Relaxed structures from a DFT study of a neutral Ga atom on Si's site in H-covered Si(001)-2×1, strained by +3.0% in its plane

They can include metastable forms and reference structures, such as a clean host or a free molecule. Learned potentials proposed many of the starting structures, and made any amorphous part.

A slab (GaH48Si223, net moment 0.7 μB), relaxed in r2SCAN+rVV10 with the first 64 atoms held:
272
Lattice="15.836 0 0 0 15.836 0 0 0 32.5" pbc="T T F"
H 1.154 1.98 6
H 2.805 1.98 6
H 5.113 1.98 6
H 6.764 1.98 6
H 9.072 1.98 6
H 10.723 1.98 6
H 13.031 1.98 6
H 14.682 1.98 6
H 1.154 5.939 6
H 2.805 5.939 6
H 5.113 5.939 6
H 6.764 5.939 6
H 9.072 5.939 6
H 10.723 5.939 6
H 13.031 5.939 6
H 14.682 5.939 6
H 1.154 9.898 6
H 2.805 9.898 6
H 5.113 9.898 6
H 6.764 9.898 6
H 9.072 9.898 6
H 10.723 9.898 6
H 13.031 9.898 6
H 14.682 9.898 6
H 1.154 13.857 6
H 2.805 13.857 6
H 5.113 13.857 6
H 6.764 13.857 6
H 9.072 13.857 6
H 10.723 13.857 6
H 13.031 13.857 6
H 14.682 13.857 6
Si 0 1.98 6.942
Si 3.959 1.98 6.942
Si 7.918 1.98 6.942
Si 11.877 1.98 6.942
Si 0 5.939 6.942
Si 3.959 5.939 6.942
Si 7.918 5.939 6.942
Si 11.877 5.939 6.942
Si 0 9.898 6.942
Si 3.959 9.898 6.942
Si 7.918 9.898 6.942
Si 11.877 9.898 6.942
Si 0 13.857 6.942
Si 3.959 13.857 6.942
Si 7.918 13.857 6.942
Si 11.877 13.857 6.942
Si 0 0 8.273
Si 3.959 0 8.273
Si 7.918 0 8.273
Si 11.877 0 8.273
Si 0 3.959 8.273
Si 3.959 3.959 8.273
Si 7.918 3.959 8.273
Si 11.877 3.959 8.273
Si 0 7.918 8.273
Si 3.959 7.918 8.273
Si 7.918 7.918 8.273
Si 11.877 7.918 8.273
Si 0 11.877 8.273
Si 3.959 11.877 8.273
Si 7.918 11.877 8.273
Si 11.877 11.877 8.273
Si 1.979 -0.001 9.596
Si 5.939 0.001 9.605
Si 9.897 0.001 9.599
Si 1.98 3.959 9.598
Si 5.938 3.96 9.605
Si 9.897 3.96 9.599
Si 13.857 3.959 9.604
Si 1.98 7.918 9.598
Si 5.939 7.917 9.605
Si 9.898 7.917 9.599
Si 13.857 7.918 9.604
Si 1.979 11.879 9.596
Si 5.939 11.876 9.605
Si 9.897 11.876 9.598
Si 13.857 11.878 9.602
Si 13.857 15.834 9.602
Si 1.978 1.978 10.919
Si 5.94 1.98 10.936
Si 9.896 1.98 10.925
Si 13.858 1.977 10.93
Si 1.981 5.938 10.924
Si 5.94 5.938 10.938
Si 9.896 5.939 10.926
Si 13.855 5.938 10.935
Si 1.977 9.9 10.919
Si 5.939 9.896 10.936
Si 9.896 9.897 10.924
Si 13.858 9.9 10.93
Si 1.979 13.857 10.922
Si 5.939 13.856 10.935
Si 9.896 13.857 10.923
Si 13.856 13.856 10.934
Si 0.007 1.978 12.254
Si 3.949 1.976 12.252
Si 7.925 1.985 12.263
Si 11.874 1.976 12.251
Si 0.007 5.938 12.257
Si 3.954 5.939 12.26
Si 7.925 5.938 12.263
Si 11.87 5.938 12.259
Si 0.007 9.898 12.254
Si 3.949 9.901 12.252
Si 7.925 9.892 12.263
Si 11.874 9.901 12.25
Si 0.006 13.856 12.255
Si 3.952 13.857 12.256
Si 7.924 13.856 12.258
Si 11.869 13.856 12.256
Si 0.009 -0.001 13.583
Si 3.948 0 13.583
Si 7.927 0.001 13.585
Si 11.866 0 13.582
Si 0.01 3.957 13.583
Si 3.945 3.952 13.58
Si 7.929 3.963 13.597
Si 11.869 3.951 13.578
Si 0.009 7.919 13.583
Si 3.945 7.925 13.58
Si 7.929 7.913 13.597
Si 11.869 7.926 13.578
Si 0.009 11.877 13.583
Si 3.947 11.877 13.583
Si 7.927 11.875 13.585
Si 11.865 11.877 13.582
Si 1.978 0 14.934
Si 5.937 0.002 14.89
Si 9.897 0.002 14.936
Si 13.855 -0.001 14.887
Si 1.978 3.959 14.934
Si 5.929 3.964 14.891
Si 9.911 3.966 14.936
Si 13.856 3.958 14.886
Si 1.978 7.918 14.933
Si 5.929 7.913 14.89
Si 9.911 7.91 14.936
Si 13.856 7.918 14.886
Si 1.978 11.877 14.933
Si 5.937 11.876 14.889
Si 9.897 11.874 14.936
Si 13.855 11.876 14.887
Si 5.939 1.981 16.207
Si 13.855 1.979 16.204
Si 5.903 5.939 16.201
Si 13.867 5.938 16.206
Si 5.938 9.896 16.206
Si 13.854 9.897 16.204
Si 5.937 13.857 16.204
Si 13.855 13.856 16.204
Si 1.978 1.979 16.271
Si 9.893 1.983 16.272
Si 1.967 5.938 16.274
Si 9.926 5.938 16.27
Si 1.977 9.898 16.271
Si 9.892 9.894 16.272
Si 1.978 13.856 16.271
Si 9.895 13.856 16.27
Si 11.926 5.937 17.548
Si 3.994 1.98 17.565
Si 7.88 1.964 17.579
Si 11.91 1.979 17.563
Si 15.798 1.979 17.564
Si 3.978 5.938 17.551
Ga 7.885 5.938 17.566
Si 15.799 5.938 17.563
Si 3.993 9.896 17.564
Si 7.88 9.913 17.578
Si 11.909 9.896 17.563
Si 15.797 9.897 17.563
Si 3.993 13.856 17.565
Si 7.88 13.856 17.567
Si 11.911 13.855 17.564
Si 15.798 13.856 17.565
Si 4.006 0 18.892
Si 11.924 -0.001 18.89
Si 15.783 0 18.892
Si 7.856 3.926 18.893
Si 4.009 3.96 18.89
Si 11.919 3.96 18.888
Si 15.783 3.958 18.892
Si 4.008 7.916 18.89
Si 11.919 7.915 18.887
Si 15.782 7.918 18.892
Si 7.855 7.951 18.893
Si 4.006 11.877 18.892
Si 7.864 11.889 18.89
Si 11.924 11.876 18.89
Si 15.783 11.876 18.892
Si 7.864 15.824 18.89
Si 1.977 -0.001 20.108
Si 9.895 -0.002 20.107
Si 9.885 3.945 20.101
Si 1.979 3.956 20.104
Si 1.978 7.92 20.105
Si 9.885 7.929 20.1
Si 1.976 11.877 20.107
Si 9.895 11.876 20.107
Si 5.935 -0.001 20.33
Si 13.853 -0.001 20.326
Si 5.94 3.943 20.326
Si 13.85 3.956 20.323
Si 5.94 7.932 20.326
Si 13.849 7.919 20.322
Si 5.935 11.877 20.329
Si 13.852 11.876 20.326
Si 1.977 1.978 21.392
Si 9.904 1.975 21.395
Si 1.977 5.938 21.386
Si 9.887 5.938 21.371
Si 1.977 9.898 21.392
Si 9.903 9.9 21.394
Si 1.974 13.856 21.392
Si 9.896 13.855 21.391
Si 5.927 1.975 21.708
Si 13.852 1.978 21.699
Si 5.937 5.938 21.684
Si 13.849 5.938 21.693
Si 5.927 9.901 21.707
Si 13.852 9.897 21.699
Si 5.932 13.856 21.703
Si 13.851 13.855 21.698
Si 0.129 1.978 22.881
Si 3.818 1.972 22.891
Si 8.048 1.977 22.879
Si 11.746 1.973 22.89
Si 0.128 5.938 22.875
Si 3.826 5.937 22.874
Si 8.047 5.937 22.871
Si 11.733 5.937 22.867
Si 0.128 9.897 22.88
Si 3.818 9.903 22.891
Si 8.048 9.898 22.879
Si 11.745 9.901 22.889
Si 0.125 13.856 22.881
Si 3.818 13.855 22.887
Si 8.048 13.856 22.882
Si 11.74 13.855 22.884
Si 8.686 -0.001 24.058
Si 0.765 3.96 24.053
Si 3.184 3.96 24.054
Si 8.684 3.96 24.05
Si 11.103 3.96 24.051
Si 0.765 7.916 24.053
Si 3.184 7.915 24.054
Si 8.684 7.915 24.05
Si 11.103 7.914 24.051
Si 0.757 11.877 24.06
Si 3.175 11.879 24.065
Si 8.686 11.875 24.058
Si 11.105 11.878 24.064
Si 0.757 15.834 24.06
Si 3.174 15.832 24.065
Si 11.106 15.831 24.065
H 0.267 3.961 25.462
H 3.677 3.964 25.464
H 8.19 3.961 25.46
H 11.6 3.969 25.459
H 0.267 7.914 25.461
H 3.677 7.911 25.464
H 8.19 7.913 25.46
H 11.6 7.905 25.459
H 0.253 11.878 25.466
H 3.669 11.883 25.475
H 8.187 11.877 25.466
H 11.599 11.887 25.474
H 0.253 15.833 25.466
H 3.669 15.828 25.475
H 8.188 15.832 25.467
H 11.599 15.821 25.475

A slab (GaH48Si223, net moment 0.7 μB), relaxed in r2SCAN+rVV10 with the first 64 atoms held:
272
Lattice="15.836 0 0 0 15.836 0 0 0 32.5" pbc="T T F"
H 1.154 1.98 6
H 2.805 1.98 6
H 5.113 1.98 6
H 6.764 1.98 6
H 9.072 1.98 6
H 10.723 1.98 6
H 13.031 1.98 6
H 14.682 1.98 6
H 1.154 5.939 6
H 2.805 5.939 6
H 5.113 5.939 6
H 6.764 5.939 6
H 9.072 5.939 6
H 10.723 5.939 6
H 13.031 5.939 6
H 14.682 5.939 6
H 1.154 9.898 6
H 2.805 9.898 6
H 5.113 9.898 6
H 6.764 9.898 6
H 9.072 9.898 6
H 10.723 9.898 6
H 13.031 9.898 6
H 14.682 9.898 6
H 1.154 13.857 6
H 2.805 13.857 6
H 5.113 13.857 6
H 6.764 13.857 6
H 9.072 13.857 6
H 10.723 13.857 6
H 13.031 13.857 6
H 14.682 13.857 6
Si 0 1.98 6.942
Si 3.959 1.98 6.942
Si 7.918 1.98 6.942
Si 11.877 1.98 6.942
Si 0 5.939 6.942
Si 3.959 5.939 6.942
Si 7.918 5.939 6.942
Si 11.877 5.939 6.942
Si 0 9.898 6.942
Si 3.959 9.898 6.942
Si 7.918 9.898 6.942
Si 11.877 9.898 6.942
Si 0 13.857 6.942
Si 3.959 13.857 6.942
Si 7.918 13.857 6.942
Si 11.877 13.857 6.942
Si 0 0 8.273
Si 3.959 0 8.273
Si 7.918 0 8.273
Si 11.877 0 8.273
Si 0 3.959 8.273
Si 3.959 3.959 8.273
Si 7.918 3.959 8.273
Si 11.877 3.959 8.273
Si 0 7.918 8.273
Si 3.959 7.918 8.273
Si 7.918 7.918 8.273
Si 11.877 7.918 8.273
Si 0 11.877 8.273
Si 3.959 11.877 8.273
Si 7.918 11.877 8.273
Si 11.877 11.877 8.273
Si 1.98 0 9.597
Si 5.938 0 9.604
Si 9.898 0 9.597
Si 13.857 0 9.603
Si 1.98 3.96 9.597
Si 5.934 3.958 9.601
Si 9.902 3.957 9.594
Si 13.856 3.96 9.604
Si 1.98 7.918 9.598
Si 5.941 7.918 9.611
Si 9.895 7.918 9.605
Si 13.856 7.918 9.604
Si 1.98 11.876 9.597
Si 5.934 11.879 9.6
Si 9.901 11.878 9.595
Si 13.856 11.876 9.604
Si 1.98 1.98 10.922
Si 5.94 1.98 10.933
Si 9.897 1.979 10.922
Si 13.857 1.98 10.933
Si 1.982 5.939 10.924
Si 5.946 5.929 10.935
Si 9.89 5.929 10.923
Si 13.855 5.938 10.936
Si 1.981 9.898 10.924
Si 5.946 9.908 10.934
Si 9.89 9.906 10.924
Si 13.854 9.897 10.936
Si 1.98 13.856 10.922
Si 5.939 13.857 10.933
Si 9.897 13.856 10.922
Si 13.856 13.856 10.933
Si 0.008 1.98 12.254
Si 3.953 1.981 12.255
Si 7.925 1.968 12.259
Si 11.87 1.98 12.255
Si 0.007 5.939 12.254
Si 3.957 5.942 12.256
Si 7.924 5.909 12.254
Si 11.866 5.942 12.256
Si 0.007 9.896 12.254
Si 3.956 9.895 12.255
Si 7.923 9.926 12.254
Si 11.866 9.894 12.257
Si 0.007 13.856 12.254
Si 3.953 13.857 12.255
Si 7.925 13.867 12.259
Si 11.87 13.856 12.255
Si 0.011 0 13.581
Si 3.95 0.001 13.581
Si 7.929 0 13.581
Si 11.867 0 13.581
Si 7.929 3.946 13.567
Si 0.011 3.959 13.582
Si 3.95 3.961 13.581
Si 11.867 3.961 13.581
Si 0.011 7.918 13.585
Si 3.934 7.919 13.596
Ga 7.933 7.918 13.585
Si 11.881 7.918 13.598
Si 0.01 11.876 13.582
Si 3.95 11.876 13.581
Si 7.929 11.89 13.567
Si 11.867 11.875 13.581
Si 1.98 0 14.932
Si 5.939 0 14.887
Si 9.899 0 14.933
Si 13.857 0 14.886
Si 1.981 3.959 14.931
Si 5.942 3.962 14.883
Si 9.896 3.963 14.93
Si 13.857 3.959 14.885
Si 1.968 7.918 14.93
Si 5.907 7.918 14.886
Si 9.93 7.918 14.938
Si 13.868 7.918 14.884
Si 1.98 11.877 14.931
Si 5.942 11.874 14.883
Si 9.896 11.873 14.93
Si 13.857 11.877 14.885
Si 5.939 1.982 16.2
Si 13.858 1.98 16.202
Si 5.929 5.945 16.199
Si 13.858 5.938 16.204
Si 5.929 9.891 16.199
Si 13.858 9.898 16.204
Si 5.939 13.855 16.2
Si 13.857 13.856 16.202
Si 1.98 1.98 16.269
Si 9.9 1.982 16.266
Si 1.98 5.938 16.27
Si 9.913 5.944 16.268
Si 1.98 9.898 16.27
Si 9.913 9.892 16.268
Si 1.98 13.857 16.269
Si 9.9 13.854 16.266
Si 7.884 5.943 17.548
Si 7.884 9.893 17.548
Si 3.996 1.979 17.563
Si 7.883 1.982 17.56
Si 11.915 1.979 17.564
Si 15.801 1.979 17.563
Si 3.994 5.931 17.567
Si 11.919 5.93 17.569
Si 15.801 5.936 17.564
Si 3.993 9.905 17.567
Si 11.918 9.906 17.569
Si 15.801 9.9 17.564
Si 3.996 13.856 17.563
Si 7.883 13.855 17.559
Si 11.915 13.857 17.564
Si 15.8 13.857 17.563
Si 4.01 0 18.89
Si 7.869 0 18.886
Si 11.929 0 18.891
Si 15.787 0 18.891
Si 4.006 3.955 18.895
Si 7.87 3.965 18.882
Si 11.934 3.954 18.897
Si 15.787 3.957 18.893
Si 4.011 7.918 18.886
Si 7.87 7.918 18.881
Si 11.929 7.918 18.887
Si 15.787 7.918 18.889
Si 4.006 11.881 18.895
Si 7.87 11.872 18.882
Si 11.934 11.881 18.896
Si 15.787 11.879 18.893
Si 1.98 0 20.107
Si 9.898 0 20.104
Si 1.979 3.956 20.11
Si 9.898 3.96 20.103
Si 1.982 7.918 20.104
Si 9.898 7.918 20.1
Si 1.978 11.88 20.11
Si 9.898 11.877 20.103
Si 5.941 0 20.323
Si 13.858 0 20.328
Si 5.942 3.959 20.322
Si 13.861 3.955 20.332
Si 5.942 7.918 20.32
Si 13.857 7.918 20.325
Si 5.942 11.876 20.322
Si 13.86 11.881 20.332
Si 1.979 1.977 21.394
Si 9.898 1.98 21.388
Si 1.981 5.938 21.389
Si 9.899 5.94 21.386
Si 1.981 9.897 21.389
Si 9.899 9.897 21.386
Si 1.979 13.859 21.394
Si 9.898 13.856 21.388
Si 5.941 1.98 21.696
Si 13.86 1.977 21.704
Si 5.941 5.939 21.694
Si 13.858 5.939 21.699
Si 5.941 9.896 21.694
Si 13.859 9.897 21.699
Si 5.941 13.856 21.696
Si 13.86 13.859 21.704
Si 0.135 1.977 22.888
Si 3.829 1.978 22.881
Si 8.052 1.979 22.88
Si 11.744 1.979 22.881
Si 0.135 5.939 22.882
Si 3.829 5.938 22.879
Si 8.052 5.938 22.878
Si 11.744 5.939 22.879
Si 0.135 9.897 22.882
Si 3.829 9.897 22.879
Si 8.053 9.897 22.878
Si 11.744 9.897 22.879
Si 0.135 13.859 22.888
Si 3.829 13.856 22.881
Si 8.052 13.857 22.88
Si 11.744 13.857 22.881
Si 0.776 0 24.066
Si 3.195 -0.001 24.059
Si 8.688 0 24.057
Si 11.106 0 24.057
Si 0.774 3.96 24.058
Si 3.193 3.959 24.056
Si 8.689 3.96 24.055
Si 11.107 3.959 24.056
Si 0.774 7.918 24.057
Si 3.192 7.917 24.055
Si 8.689 7.918 24.055
Si 11.107 7.918 24.055
Si 0.774 11.876 24.058
Si 3.193 11.876 24.056
Si 8.689 11.876 24.055
Si 11.107 11.876 24.055
H 0.283 0 25.476
H 3.695 0 25.467
H 8.191 -0.001 25.465
H 11.602 0 25.466
H 0.279 3.961 25.468
H 3.69 3.959 25.465
H 8.193 3.959 25.464
H 11.603 3.959 25.465
H 0.279 7.918 25.467
H 3.689 7.917 25.464
H 8.193 7.917 25.464
H 11.603 7.918 25.464
H 0.279 11.874 25.468
H 3.689 11.876 25.465
H 8.193 11.876 25.464
H 11.603 11.876 25.465

A slab (GaH47Si223), relaxed in r2SCAN+rVV10 with the first 64 atoms held:
271
Lattice="15.836 0 0 0 15.836 0 0 0 32.5" pbc="T T F"
H 1.154 1.98 6
H 2.805 1.98 6
H 5.113 1.98 6
H 6.764 1.98 6
H 9.072 1.98 6
H 10.723 1.98 6
H 13.031 1.98 6
H 14.682 1.98 6
H 1.154 5.939 6
H 2.805 5.939 6
H 5.113 5.939 6
H 6.764 5.939 6
H 9.072 5.939 6
H 10.723 5.939 6
H 13.031 5.939 6
H 14.682 5.939 6
H 1.154 9.898 6
H 2.805 9.898 6
H 5.113 9.898 6
H 6.764 9.898 6
H 9.072 9.898 6
H 10.723 9.898 6
H 13.031 9.898 6
H 14.682 9.898 6
H 1.154 13.857 6
H 2.805 13.857 6
H 5.113 13.857 6
H 6.764 13.857 6
H 9.072 13.857 6
H 10.723 13.857 6
H 13.031 13.857 6
H 14.682 13.857 6
Si 0 1.98 6.942
Si 3.959 1.98 6.942
Si 7.918 1.98 6.942
Si 11.877 1.98 6.942
Si 0 5.939 6.942
Si 3.959 5.939 6.942
Si 7.918 5.939 6.942
Si 11.877 5.939 6.942
Si 0 9.898 6.942
Si 3.959 9.898 6.942
Si 7.918 9.898 6.942
Si 11.877 9.898 6.942
Si 0 13.857 6.942
Si 3.959 13.857 6.942
Si 7.918 13.857 6.942
Si 11.877 13.857 6.942
Si 0 0 8.273
Si 3.959 0 8.273
Si 7.918 0 8.273
Si 11.877 0 8.273
Si 0 3.959 8.273
Si 3.959 3.959 8.273
Si 7.918 3.959 8.273
Si 11.877 3.959 8.273
Si 0 7.918 8.273
Si 3.959 7.918 8.273
Si 7.918 7.918 8.273
Si 11.877 7.918 8.273
Si 0 11.877 8.273
Si 3.959 11.877 8.273
Si 7.918 11.877 8.273
Si 11.877 11.877 8.273
Si 1.98 0 9.598
Si 5.939 0 9.604
Si 9.898 0 9.597
Si 13.856 0 9.604
Si 1.98 3.959 9.598
Si 5.939 3.959 9.604
Si 9.898 3.959 9.597
Si 13.856 3.959 9.604
Si 1.98 7.918 9.598
Si 5.939 7.918 9.604
Si 9.898 7.918 9.597
Si 13.856 7.918 9.604
Si 1.98 11.877 9.598
Si 5.939 11.877 9.604
Si 9.898 11.877 9.597
Si 13.856 11.877 9.604
Si 1.979 1.98 10.924
Si 5.939 1.98 10.934
Si 9.898 1.98 10.922
Si 13.856 1.98 10.934
Si 1.98 5.939 10.923
Si 5.939 5.939 10.934
Si 9.897 5.939 10.922
Si 13.856 5.939 10.934
Si 1.979 9.897 10.923
Si 5.939 9.897 10.934
Si 9.897 9.897 10.922
Si 13.856 9.897 10.934
Si 1.979 13.856 10.924
Si 5.939 13.856 10.934
Si 9.897 13.856 10.922
Si 13.856 13.856 10.934
Si 0.006 1.98 12.256
Si 3.953 1.98 12.257
Si 7.926 1.98 12.257
Si 11.869 1.98 12.257
Si 0.007 5.939 12.256
Si 3.953 5.939 12.256
Si 7.926 5.939 12.256
Si 11.869 5.939 12.256
Si 0.007 9.897 12.256
Si 3.953 9.898 12.256
Si 7.926 9.897 12.256
Si 11.869 9.897 12.256
Si 0.006 13.855 12.256
Si 3.953 13.856 12.257
Si 7.926 13.856 12.257
Si 11.869 13.856 12.257
Si 0.007 0 13.582
Si 3.951 0 13.584
Si 7.929 0 13.584
Si 11.866 0 13.584
Si 0.009 3.96 13.585
Si 3.95 3.96 13.585
Si 7.929 3.96 13.585
Si 11.866 3.96 13.585
Si 0.009 7.918 13.585
Si 3.95 7.918 13.585
Si 7.929 7.918 13.585
Si 11.866 7.918 13.585
Si 0.009 11.875 13.586
Si 3.95 11.876 13.585
Si 7.929 11.876 13.585
Si 11.866 11.876 13.585
Si 1.978 0 14.928
Si 5.942 0 14.89
Si 9.898 0 14.936
Si 13.854 0 14.89
Si 1.98 3.96 14.935
Si 5.94 3.961 14.891
Si 9.898 3.961 14.938
Si 13.855 3.961 14.891
Si 1.98 7.918 14.935
Si 5.94 7.918 14.891
Si 9.897 7.918 14.938
Si 13.855 7.918 14.891
Si 1.98 11.876 14.935
Si 5.94 11.876 14.891
Si 9.897 11.875 14.938
Si 13.855 11.875 14.891
Si 5.941 1.98 16.208
Si 13.855 1.981 16.207
Si 5.941 5.94 16.211
Si 13.854 5.94 16.211
Si 5.941 9.896 16.211
Si 13.854 9.895 16.212
Si 5.941 13.856 16.208
Si 13.854 13.855 16.207
Si 1.979 1.977 16.266
Si 9.898 1.98 16.274
Si 1.981 5.94 16.274
Si 9.897 5.94 16.278
Si 1.981 9.896 16.274
Si 9.897 9.896 16.279
Si 1.979 13.859 16.266
Si 9.898 13.856 16.274
Si 3.992 1.976 17.56
Si 7.885 1.982 17.571
Si 11.912 1.983 17.57
Si 15.801 1.978 17.562
Si 3.997 5.939 17.57
Si 7.883 5.941 17.576
Si 11.911 5.942 17.577
Si 15.8 5.939 17.568
Si 3.996 9.896 17.57
Si 7.883 9.895 17.576
Si 11.911 9.893 17.577
Si 15.8 9.897 17.568
Si 3.992 13.86 17.56
Si 7.884 13.854 17.572
Si 11.912 13.853 17.57
Si 15.801 13.858 17.562
Si 4.009 0 18.892
Si 7.869 0 18.896
Si 11.931 0 18.893
Si 15.788 0 18.892
Si 4.003 3.952 18.886
Si 7.869 3.962 18.903
Si 11.924 3.962 18.903
Si 15.788 3.955 18.889
Si 4.014 7.918 18.904
Si 7.87 7.918 18.911
Si 11.92 7.918 18.916
Si 15.786 7.918 18.897
Si 4.004 11.884 18.886
Si 7.869 11.874 18.903
Si 11.924 11.873 18.903
Si 15.788 11.881 18.89
Si 1.98 0 20.11
Si 9.902 0 20.106
Si 1.979 3.956 20.108
Si 9.897 3.969 20.129
Si 1.98 7.918 20.113
Si 9.891 7.918 20.145
Si 1.979 11.88 20.108
Si 9.897 11.868 20.129
Si 5.937 0 20.33
Si 13.86 0 20.328
Si 5.927 3.949 20.32
Si 13.863 3.954 20.325
Si 5.943 7.918 20.347
Si 13.86 7.918 20.339
Si 5.927 11.887 20.32
Si 13.863 11.882 20.325
Si 1.981 1.979 21.395
Si 9.902 1.976 21.395
Si 1.979 5.935 21.393
Si 9.894 5.942 21.444
Si 1.979 9.901 21.393
Si 9.894 9.894 21.444
Si 1.981 13.857 21.395
Si 9.902 13.86 21.395
Si 5.938 1.977 21.703
Si 13.862 1.977 21.701
Si 5.924 5.915 21.696
Si 13.869 5.926 21.699
Si 5.925 9.921 21.696
Si 13.868 9.91 21.699
Si 5.938 13.859 21.703
Si 13.862 13.858 21.701
Si 0.135 1.978 22.887
Si 3.827 1.978 22.888
Si 8.055 1.959 22.883
Si 11.751 1.976 22.884
Si 0.137 5.935 22.886
Si 3.821 5.932 22.885
Si 7.995 5.855 22.921
Si 11.779 5.936 22.907
Si 0.137 9.901 22.886
Si 3.821 9.903 22.885
Si 11.778 9.9 22.907
Si 7.995 9.981 22.921
Si 0.135 13.858 22.887
Si 3.827 13.858 22.888
Si 8.055 13.876 22.883
Si 11.751 13.86 22.884
Ga 8.821 7.918 23.813
Si 0.771 0 24.064
Si 3.189 0 24.064
Si 8.695 0 24.063
Si 11.114 0 24.064
Si 8.701 3.909 24.071
Si 0.77 3.956 24.065
Si 3.188 3.956 24.065
Si 11.121 3.951 24.069
Si 0.772 7.918 24.058
Si 3.191 7.918 24.056
Si 11.252 7.918 24.114
Si 0.77 11.879 24.065
Si 3.187 11.88 24.065
Si 8.702 11.927 24.071
Si 11.121 11.885 24.069
H 0.274 0 25.473
H 3.685 0 25.473
H 8.195 -0.001 25.471
H 11.611 0 25.473
H 8.21 3.901 25.482
H 11.609 3.933 25.481
H 0.272 3.956 25.473
H 3.686 3.957 25.473
H 0.28 7.918 25.468
H 3.684 7.918 25.467
H 11.766 7.918 25.515
H 0.272 11.879 25.473
H 3.685 11.879 25.473
H 8.21 11.935 25.482
H 11.609 11.903 25.482
